Relaxed surfaces of Y13N15 (P4/mmm)

Miller indices refer to the conventional cell with roughly a = 3.5 Å, c = 35.8 Å. A slab's termination, or an adsorbate's site, needn't be the most stable one. Unless it was free, the lattice is the bulk crystal's, which may come from another functional.

A (001) slab (15 N and 13 Y atoms), relaxed in r2SCAN with the first 20 atoms held:
28
Lattice="3.4476 0 0 0 3.4476 0 0 0 48.4264" pbc="T T F"
N 0 0 13.819
Y 1.724 1.724 13.833
Y 0 0 16.286
N 1.724 1.724 16.293
N 0 0 18.739
Y 1.724 1.724 18.74
Y 0 0 21.192
N 1.724 1.724 21.193
N 0 0 23.645
Y 1.724 1.724 23.645
Y 0 0 26.099
N 1.724 1.724 26.099
N 0 0 28.552
Y 1.724 1.724 28.552
Y 0 0 31.005
N 1.724 1.724 31.004
N 0 0 33.458
Y 1.724 1.724 33.457
Y 0 0 35.911
N 1.724 1.724 35.904
N 0 0 7.641
N 0 0 8.738
Y 0 0 11.424
N 1.724 1.724 11.477
N 0 0 38.386
Y 1.724 1.724 38.367
N 1.724 1.724 40.711
Y 0 0 40.758

A (110) slab (75 N and 65 Y atoms), relaxed in r2SCAN:
140
Lattice="4.8757 0 0 0 35.7953 0 0 0 25.0514" pbc="T T F"
N 0 17.348 7.5
N 0 18.447 7.5
Y 0 0 7.676
N 2.438 0 7.722
N 0 2.432 7.723
Y 2.438 2.432 7.677
Y 0 4.864 7.677
N 2.438 4.861 7.724
N 0 7.299 7.728
Y 2.438 7.298 7.682
Y 0 9.724 7.691
N 2.438 9.707 7.738
Y 2.438 12.16 7.709
Y 2.438 23.635 7.709
Y 0 26.071 7.691
N 2.438 26.088 7.738
N 0 28.496 7.728
Y 2.438 28.497 7.682
Y 0 30.932 7.677
N 2.438 30.935 7.724
N 0 33.363 7.723
Y 2.438 33.363 7.677
N 0 12.184 7.751
N 2.438 14.434 7.836
Y 0 14.491 7.797
Y 0 21.305 7.797
N 2.438 21.361 7.836
N 0 23.612 7.751
N 0 0 10.051
Y 2.438 0 10.069
Y 0 2.431 10.069
N 2.438 2.431 10.052
N 0 4.864 10.052
Y 2.438 4.863 10.07
Y 0 7.291 10.072
N 2.438 7.292 10.057
N 0 9.728 10.061
Y 2.438 9.73 10.082
Y 0 12.152 10.113
N 2.438 12.167 10.09
N 0 14.537 10.08
Y 2.438 14.605 10.102
N 2.438 17.347 10.088
N 2.438 18.449 10.088
Y 2.438 21.19 10.102
N 0 21.259 10.08
Y 0 23.643 10.113
N 2.438 23.629 10.09
N 0 26.067 10.061
Y 2.438 26.065 10.082
Y 0 28.504 10.072
N 2.438 28.503 10.057
N 0 30.931 10.052
Y 2.438 30.933 10.07
Y 0 33.364 10.069
N 2.438 33.364 10.052
Y 0 0 12.526
N 2.438 0 12.526
N 0 2.432 12.526
Y 2.438 2.431 12.526
Y 0 4.86 12.526
N 2.438 4.86 12.526
N 0 7.3 12.526
Y 2.438 7.294 12.526
Y 0 9.718 12.526
N 2.438 9.713 12.526
N 0 12.201 12.526
Y 2.438 12.182 12.526
N 2.438 14.529 12.526
Y 0 14.598 12.526
N 0 17.347 12.526
N 0 18.448 12.526
Y 0 21.197 12.526
N 2.438 21.266 12.526
N 0 23.594 12.526
Y 2.438 23.613 12.526
Y 0 26.077 12.526
N 2.438 26.082 12.526
N 0 28.496 12.526
Y 2.438 28.502 12.526
Y 0 30.935 12.526
N 2.438 30.936 12.526
N 0 33.363 12.526
Y 2.438 33.364 12.526
Y 0 12.152 14.938
Y 2.438 14.605 14.949
Y 2.438 21.19 14.949
Y 0 23.643 14.938
N 0 0 15
Y 2.438 0 14.983
Y 0 2.431 14.983
N 2.438 2.431 15
N 0 4.864 14.999
Y 2.438 4.863 14.982
Y 0 7.291 14.979
N 2.438 7.292 14.995
N 0 9.728 14.991
Y 2.438 9.73 14.97
N 2.438 12.167 14.962
N 0 14.537 14.972
N 2.438 17.347 14.963
N 2.438 18.449 14.963
N 0 21.259 14.972
N 2.438 23.629 14.962
N 0 26.067 14.991
Y 2.438 26.065 14.97
Y 0 28.504 14.979
N 2.438 28.503 14.995
N 0 30.931 14.999
Y 2.438 30.933 14.982
Y 0 33.364 14.983
N 2.438 33.364 15
N 2.438 14.434 17.215
N 2.438 21.361 17.215
N 2.438 0 17.329
N 0 2.432 17.328
N 2.438 4.861 17.328
N 0 7.299 17.324
N 2.438 9.707 17.314
N 0 12.184 17.3
Y 2.438 12.16 17.342
Y 0 14.491 17.254
Y 0 21.305 17.254
N 0 23.612 17.3
Y 2.438 23.635 17.342
N 2.438 26.088 17.314
N 0 28.496 17.324
N 2.438 30.935 17.328
N 0 33.363 17.328
Y 0 0 17.375
Y 2.438 2.432 17.375
Y 0 4.864 17.374
Y 2.438 7.298 17.369
Y 0 9.724 17.361
Y 0 26.071 17.361
Y 2.438 28.497 17.369
Y 0 30.932 17.374
Y 2.438 33.363 17.375
N 0 17.348 17.552
N 0 18.447 17.552

A (112) slab (75 N and 65 Y atoms), relaxed in r2SCAN with the first 60 atoms held:
140
Lattice="4.8757 0 0 0 36.1258 0 0 0 28.9241" pbc="T T F"
N 0 16.53 11.972
N 0 35.139 12.047
Y 2.438 35.139 12.047
N 0 17.622 12.121
Y 0 1.444 12.378
N 2.438 1.444 12.378
Y 0 20.266 12.481
N 2.438 20.322 12.489
N 0 3.874 12.709
Y 2.438 3.874 12.709
N 0 22.642 12.805
Y 2.438 22.656 12.807
Y 0 6.305 13.04
N 2.438 6.306 13.04
Y 0 25.087 13.138
N 2.438 25.094 13.139
N 0 8.729 13.37
Y 2.438 8.735 13.371
N 0 27.517 13.469
Y 2.438 27.518 13.469
Y 0 11.167 13.702
N 2.438 11.18 13.704
Y 0 29.948 13.8
N 2.438 29.949 13.8
N 0 13.5 14.02
Y 2.438 13.557 14.028
N 0 32.379 14.131
Y 2.438 32.379 14.131
N 2.438 16.201 14.388
N 2.438 17.293 14.536
Y 0 34.81 14.462
N 2.438 34.81 14.462
N 0 1.115 14.793
Y 2.438 1.115 14.793
Y 2.438 19.937 14.897
N 0 19.993 14.904
Y 0 3.545 15.124
N 2.438 3.545 15.124
Y 0 22.327 15.222
N 2.438 22.313 15.22
N 0 5.977 15.455
Y 2.438 5.976 15.455
N 0 24.765 15.554
Y 2.438 24.758 15.553
Y 0 8.406 15.786
N 2.438 8.4 15.786
Y 0 27.189 15.884
N 2.438 27.188 15.884
Y 2.438 10.838 16.118
N 0 10.851 16.119
N 0 29.62 16.215
Y 2.438 29.619 16.215
Y 0 13.228 16.443
N 2.438 13.171 16.435
Y 0 32.05 16.547
N 2.438 32.05 16.547
N 0 15.872 16.803
N 0 34.481 16.878
Y 2.438 34.481 16.878
N 0 16.964 16.952
Y 0 21.101 7.797
N 2.438 21.125 7.846
Y 2.438 23.39 8.043
N 0 23.352 8.079
Y 0 25.802 8.361
N 2.438 25.81 8.405
N 0 28.2 8.725
Y 2.438 28.205 8.683
Y 0 30.624 9.011
N 2.438 30.629 9.054
N 2.438 16.917 9.268
Y 2.438 33.044 9.344
N 0 33.052 9.388
N 2.438 17.973 9.565
Y 0 35.465 9.683
N 2.438 35.476 9.727
Y 2.438 1.763 10.016
N 0 1.771 10.061
Y 2.438 20.626 10.062
N 0 20.702 10.053
Y 0 4.189 10.347
N 2.438 4.192 10.391
Y 0 23.043 10.43
N 2.438 23.041 10.398
N 0 6.621 10.721
Y 2.438 6.616 10.678
Y 2.438 25.45 10.724
N 0 25.461 10.698
Y 0 9.03 11.008
N 2.438 9.015 11.049
N 2.438 27.88 11.029
Y 0 27.874 11.051
Y 2.438 11.458 11.331
N 0 11.478 11.378
N 0 30.298 11.353
Y 2.438 30.293 11.377
Y 0 13.766 11.731
Y 0 32.716 11.711
N 2.438 32.722 11.685
N 2.438 13.698 11.755
Y 0 0.778 17.213
N 2.438 0.772 17.239
Y 0 19.728 17.193
N 2.438 19.795 17.169
Y 2.438 3.2 17.547
N 0 22.016 17.546
N 0 3.195 17.571
Y 2.438 22.035 17.593
Y 0 5.619 17.873
N 2.438 5.613 17.895
Y 0 24.463 17.916
N 2.438 24.478 17.875
N 0 8.033 18.227
Y 2.438 8.044 18.2
N 0 26.873 18.203
Y 2.438 26.877 18.246
Y 0 10.451 18.494
N 2.438 10.452 18.526
N 2.438 29.302 18.533
Y 0 29.304 18.577
N 0 12.791 18.871
Y 2.438 12.868 18.862
N 0 31.723 18.863
Y 2.438 31.73 18.908
N 2.438 34.144 19.198
Y 0 34.155 19.241
N 2.438 15.521 19.36
N 0 0.442 19.536
Y 2.438 0.45 19.58
N 2.438 16.577 19.656
Y 0 2.87 19.913
N 2.438 2.865 19.87
N 0 5.294 20.199
Y 2.438 5.288 20.241
N 2.438 7.683 20.519
Y 0 7.691 20.563
N 0 10.142 20.845
Y 2.438 10.104 20.881
Y 0 12.393 21.127
N 2.438 12.369 21.078

A (111) slab (75 N and 65 Y atoms), relaxed in r2SCAN with the first 50 atoms held:
140
Lattice="4.8757 0 0 2.4378 35.8782 0 0 0 27.2797" pbc="T T F"
Y 2.438 2.116 11.502
N 4.876 2.116 11.502
N 2.438 4.563 11.669
Y 4.876 4.564 11.669
Y 2.438 7.011 11.836
N 4.876 7.012 11.836
N 2.438 9.452 12.002
Y 4.876 9.458 12.002
Y 2.438 11.906 12.169
N 4.876 11.92 12.17
N 2.438 14.256 12.329
Y 4.876 14.313 12.333
N 4.876 16.975 12.514
N 4.876 18.075 12.589
Y 4.876 20.737 12.771
N 2.438 20.794 12.774
Y 2.438 23.144 12.935
N 4.876 23.13 12.934
N 2.438 25.598 13.102
Y 4.876 25.592 13.101
Y 2.438 28.039 13.268
N 4.876 28.038 13.268
N 2.438 30.487 13.435
Y 4.876 30.486 13.435
Y 2.438 32.934 13.601
N 4.876 32.934 13.601
N 2.438 35.381 13.768
Y 4.876 35.381 13.768
N 2.438 1.951 13.935
Y 4.876 1.95 13.935
Y 2.438 4.398 14.101
N 4.876 4.398 14.101
N 2.438 6.846 14.268
Y 4.876 6.845 14.268
Y 2.438 9.293 14.435
N 4.876 9.286 14.434
Y 4.876 11.741 14.601
N 2.438 11.754 14.602
Y 2.438 14.147 14.765
N 4.876 14.091 14.761
N 2.438 16.81 14.947
N 2.438 17.909 15.021
Y 2.438 20.572 15.203
N 4.876 20.628 15.207
N 2.438 22.964 15.366
Y 4.876 22.978 15.367
Y 2.438 25.426 15.533
N 4.876 25.432 15.534
N 2.438 27.873 15.7
Y 4.876 27.874 15.7
N 4.876 17.56 7.059
N 4.876 18.644 7.227
Y 4.876 21.227 8.049
N 2.438 21.269 8.092
Y 2.438 23.548 8.132
N 4.876 23.529 8.171
N 2.438 25.99 8.332
Y 4.876 25.974 8.285
Y 2.438 28.399 8.447
N 4.876 28.402 8.49
Y 4.876 30.835 8.611
N 2.438 30.844 8.656
Y 2.438 33.274 8.779
N 4.876 33.282 8.823
Y 4.876 35.716 8.949
N 2.438 35.726 8.993
Y 4.876 2.279 9.123
N 2.438 2.29 9.166
Y 2.438 4.72 9.292
N 4.876 4.724 9.335
N 2.438 7.17 9.5
Y 4.876 7.163 9.458
Y 2.438 9.593 9.624
N 4.876 9.58 9.667
Y 4.876 12.036 9.783
N 2.438 12.058 9.828
N 2.438 17.121 9.885
Y 2.438 14.364 10.024
N 2.438 18.211 10.046
N 4.876 14.299 10.056
Y 2.438 20.924 10.341
N 4.876 20.999 10.32
N 2.438 23.356 10.505
Y 4.876 23.367 10.532
N 4.876 25.796 10.644
Y 2.438 25.788 10.669
N 2.438 28.234 10.809
Y 4.876 28.229 10.83
Y 2.438 30.666 10.993
N 4.876 30.67 10.974
N 2.438 33.112 11.142
Y 4.876 33.108 11.16
Y 2.438 35.55 11.331
N 4.876 35.554 11.309
Y 2.438 30.321 15.872
N 4.876 30.318 15.893
Y 4.876 32.767 16.044
N 2.438 32.763 16.061
Y 2.438 35.211 16.212
N 4.876 35.207 16.23
Y 2.438 1.776 16.379
N 4.876 1.77 16.4
Y 4.876 4.217 16.544
N 2.438 4.213 16.566
N 4.876 6.649 16.726
Y 2.438 6.654 16.705
N 2.438 9.086 16.894
Y 4.876 9.096 16.867
Y 2.438 11.519 16.999
N 4.876 11.524 17.03
N 2.438 13.878 17.217
Y 4.876 13.96 17.202
N 4.876 16.678 17.45
Y 4.876 20.521 17.51
N 2.438 20.585 17.478
N 4.876 17.769 17.593
N 4.876 22.825 17.707
Y 2.438 22.848 17.752
N 2.438 25.302 17.868
Y 4.876 25.291 17.912
N 4.876 27.709 18.037
Y 2.438 27.72 18.079
N 2.438 30.155 18.209
Y 4.876 30.161 18.253
Y 2.438 32.603 18.424
N 4.876 32.597 18.38
N 2.438 35.04 18.549
Y 4.876 35.046 18.593
N 2.438 1.605 18.717
Y 4.876 1.609 18.761
Y 2.438 4.047 18.927
N 4.876 4.044 18.883
N 2.438 6.489 19.047
Y 4.876 6.484 19.089
Y 2.438 8.904 19.248
N 4.876 8.895 19.205
Y 4.876 11.334 19.402
N 2.438 11.37 19.365
N 4.876 13.61 19.446
Y 2.438 13.637 19.493

A (113) slab (75 N and 65 Y atoms), relaxed in r2SCAN with the first 88 atoms held:
140
Lattice="4.8757 0 0 2.4378 36.5348 0 0 0 31.4852" pbc="T T F"
Y 2.438 29.776 11.995
N 4.876 29.776 11.995
N 2.438 5.747 12.062
Y 4.876 5.746 12.061
Y 4.876 19.714 12.427
N 2.438 19.769 12.438
N 2.438 32.179 12.486
Y 4.876 32.179 12.486
Y 2.438 8.15 12.552
N 4.876 8.143 12.551
Y 2.438 22.077 12.91
N 4.876 22.064 12.907
N 2.438 10.567 13.046
Y 4.876 10.554 13.044
Y 2.438 34.583 12.977
N 4.876 34.583 12.977
N 2.438 24.487 13.402
Y 4.876 24.481 13.401
Y 2.438 0.451 13.468
N 4.876 0.451 13.468
Y 2.438 12.917 13.526
N 4.876 12.861 13.515
Y 2.438 26.885 13.892
N 4.876 26.884 13.892
N 2.438 2.855 13.959
Y 4.876 2.855 13.959
N 2.438 15.532 14.061
N 2.438 16.611 14.281
Y 2.438 5.258 14.45
N 2.438 29.288 14.383
Y 4.876 29.288 14.383
N 4.876 5.259 14.45
Y 2.438 19.226 14.815
N 4.876 19.281 14.827
N 2.438 7.655 14.94
Y 4.876 7.662 14.941
Y 2.438 31.691 14.874
N 4.876 31.691 14.874
N 2.438 21.576 15.296
Y 4.876 21.589 15.298
Y 2.438 10.066 15.432
N 4.876 10.079 15.435
N 2.438 34.095 15.365
Y 4.876 34.095 15.365
Y 2.438 23.993 15.789
N 4.876 23.999 15.791
N 2.438 12.373 15.904
Y 4.876 12.429 15.915
Y 2.438 36.498 15.856
N 4.876 36.498 15.856
Y 2.438 2.367 16.347
N 4.876 2.367 16.347
N 2.438 26.396 16.28
Y 4.876 26.397 16.281
N 4.876 15.044 16.449
N 4.876 16.123 16.67
N 2.438 4.771 16.839
Y 4.876 4.77 16.838
Y 2.438 28.8 16.772
N 4.876 28.8 16.772
Y 4.876 18.738 17.204
N 2.438 18.793 17.215
Y 2.438 7.174 17.329
N 4.876 7.167 17.328
N 2.438 31.203 17.263
Y 4.876 31.203 17.263
Y 2.438 21.101 17.687
N 4.876 21.088 17.684
N 2.438 9.591 17.823
Y 4.876 9.578 17.821
Y 2.438 33.607 17.754
N 4.876 33.607 17.754
N 2.438 23.511 18.179
Y 4.876 23.505 18.178
N 2.438 36.01 18.245
Y 4.876 36.01 18.245
Y 2.438 11.941 18.303
N 4.876 11.885 18.292
N 2.438 1.879 18.736
Y 4.876 1.879 18.736
Y 2.438 25.909 18.669
N 4.876 25.908 18.669
N 2.438 14.556 18.838
N 2.438 15.635 19.058
Y 2.438 4.282 19.227
N 4.876 4.283 19.227
N 2.438 28.312 19.16
Y 4.876 28.312 19.16
Y 4.876 20.838 7.819
N 2.438 20.872 7.868
Y 2.438 23.116 8.192
N 4.876 23.08 8.238
N 2.438 25.509 8.729
Y 4.876 25.504 8.681
Y 2.438 27.882 9.163
N 4.876 27.872 9.207
N 2.438 30.266 9.703
Y 4.876 30.272 9.658
Y 2.438 20.255 10.05
N 4.876 20.306 10.046
Y 2.438 32.664 10.153
N 4.876 32.654 10.193
N 2.438 22.601 10.53
Y 4.876 22.62 10.558
Y 4.876 35.064 10.643
N 2.438 35.054 10.684
Y 2.438 25.001 11.014
N 4.876 25.006 10.992
Y 4.876 0.931 11.134
N 2.438 0.919 11.172
N 2.438 27.394 11.484
Y 4.876 27.394 11.506
Y 2.438 3.335 11.613
N 4.876 3.32 11.66
Y 2.438 30.723 19.609
N 4.876 30.734 19.56
N 2.438 6.654 19.738
Y 4.876 6.663 19.712
N 2.438 33.135 20.048
Y 4.876 33.127 20.088
Y 2.438 9.04 20.171
N 4.876 9.048 20.199
N 4.876 35.534 20.536
Y 2.438 35.528 20.578
N 2.438 11.356 20.698
Y 4.876 11.426 20.688
N 4.876 1.393 21.025
Y 2.438 1.391 21.067
N 2.438 3.786 21.519
N 4.876 14.005 21.464
Y 4.876 3.782 21.562
N 4.875 15.024 21.871
N 4.876 6.147 22.003
Y 2.438 6.158 22.054
Y 4.876 8.538 22.528
N 2.438 8.562 22.493
Y 2.438 10.823 22.921
N 4.876 10.788 22.871
N 2.44 13.147 24.298
N 2.442 14.176 24.675

A (113) slab (75 N and 65 Y atoms), relaxed in r2SCAN with the first 84 atoms held:
140
Lattice="4.8757 0 0 2.4378 36.5348 0 0 0 30.7304" pbc="T T F"
N 4.876 17.099 11.893
Y 2.438 29.776 11.995
N 4.876 29.776 11.995
N 2.438 5.747 12.062
Y 4.876 5.746 12.061
Y 4.876 19.714 12.427
N 2.438 19.769 12.438
N 2.438 32.179 12.486
Y 4.876 32.179 12.486
Y 2.438 8.15 12.552
N 4.876 8.143 12.551
Y 2.438 22.077 12.91
N 4.876 22.064 12.907
N 2.438 10.567 13.046
Y 4.876 10.554 13.044
Y 2.438 34.583 12.977
N 4.876 34.583 12.977
N 2.438 24.487 13.402
Y 4.876 24.481 13.401
Y 2.438 0.451 13.468
N 4.876 0.451 13.468
Y 2.438 12.917 13.526
N 4.876 12.861 13.515
Y 2.438 26.885 13.892
N 4.876 26.884 13.892
N 2.438 2.855 13.959
Y 4.876 2.855 13.959
N 2.438 15.532 14.061
N 2.438 16.611 14.281
Y 2.438 5.258 14.45
N 2.438 29.288 14.383
Y 4.876 29.288 14.383
N 4.876 5.259 14.45
Y 2.438 19.226 14.815
N 4.876 19.281 14.827
N 2.438 7.655 14.94
Y 4.876 7.662 14.941
Y 2.438 31.691 14.874
N 4.876 31.691 14.874
N 2.438 21.576 15.296
Y 4.876 21.589 15.298
Y 2.438 10.066 15.432
N 4.876 10.079 15.435
N 2.438 34.095 15.365
Y 4.876 34.095 15.365
Y 2.438 23.993 15.789
N 4.876 23.999 15.791
N 2.438 12.373 15.904
Y 4.876 12.429 15.915
Y 2.438 36.498 15.856
N 4.876 36.498 15.856
Y 2.438 2.367 16.347
N 4.876 2.367 16.347
N 2.438 26.396 16.28
Y 4.876 26.397 16.281
N 4.876 15.044 16.449
N 4.876 16.123 16.67
N 2.438 4.771 16.839
Y 4.876 4.77 16.838
Y 2.438 28.8 16.772
N 4.876 28.8 16.772
Y 4.876 18.738 17.204
N 2.438 18.793 17.215
Y 2.438 7.174 17.329
N 4.876 7.167 17.328
N 2.438 31.203 17.263
Y 4.876 31.203 17.263
Y 2.438 21.101 17.687
N 4.876 21.088 17.684
N 2.438 9.591 17.823
Y 4.876 9.578 17.821
Y 2.438 33.607 17.754
N 4.876 33.607 17.754
N 2.438 23.511 18.179
Y 4.876 23.505 18.178
N 2.438 36.01 18.245
Y 4.876 36.01 18.245
Y 2.438 11.941 18.303
N 4.876 11.885 18.292
N 2.438 1.879 18.736
Y 4.876 1.879 18.736
Y 2.438 25.909 18.669
N 4.876 25.908 18.669
N 2.438 14.556 18.838
Y 4.876 20.845 7.814
N 2.438 20.878 7.864
Y 2.438 23.121 8.192
N 4.876 23.086 8.237
N 2.438 25.512 8.729
Y 4.876 25.505 8.681
Y 2.438 27.882 9.162
N 4.876 27.875 9.207
N 2.438 30.269 9.702
Y 4.876 30.271 9.658
Y 2.438 20.261 10.045
N 4.876 20.312 10.037
Y 2.438 32.663 10.153
N 4.876 32.657 10.194
N 2.438 22.602 10.529
Y 4.876 22.621 10.561
Y 4.876 35.063 10.643
N 2.438 35.057 10.684
Y 2.438 25.002 11.015
N 4.876 25.008 10.992
Y 4.876 0.93 11.133
N 2.438 0.922 11.173
N 2.438 27.395 11.483
Y 4.876 27.394 11.506
Y 2.438 3.334 11.613
N 4.876 16.054 11.558
N 4.876 3.322 11.661
N 2.438 28.332 19.07
Y 4.876 28.321 19.118
Y 2.438 4.261 19.224
N 4.876 4.256 19.246
N 2.438 15.603 19.167
Y 2.438 30.725 19.597
N 4.876 30.732 19.558
N 2.438 6.644 19.738
Y 4.876 6.655 19.714
N 2.438 33.132 20.046
Y 4.876 33.126 20.087
Y 2.438 9.037 20.167
N 4.876 9.037 20.196
N 4.876 35.532 20.536
Y 2.438 35.526 20.577
N 2.438 11.346 20.698
Y 4.876 11.42 20.695
N 4.876 1.385 21.029
Y 2.438 1.383 21.072
N 4.876 14.032 21.351
N 2.438 3.78 21.523
Y 4.876 3.772 21.567
N 4.876 15.084 21.661
Y 2.438 6.147 22.048
N 4.876 6.143 22.003
Y 4.876 8.532 22.526
N 2.438 8.572 22.491
Y 2.438 10.8 22.922
N 4.876 10.778 22.872
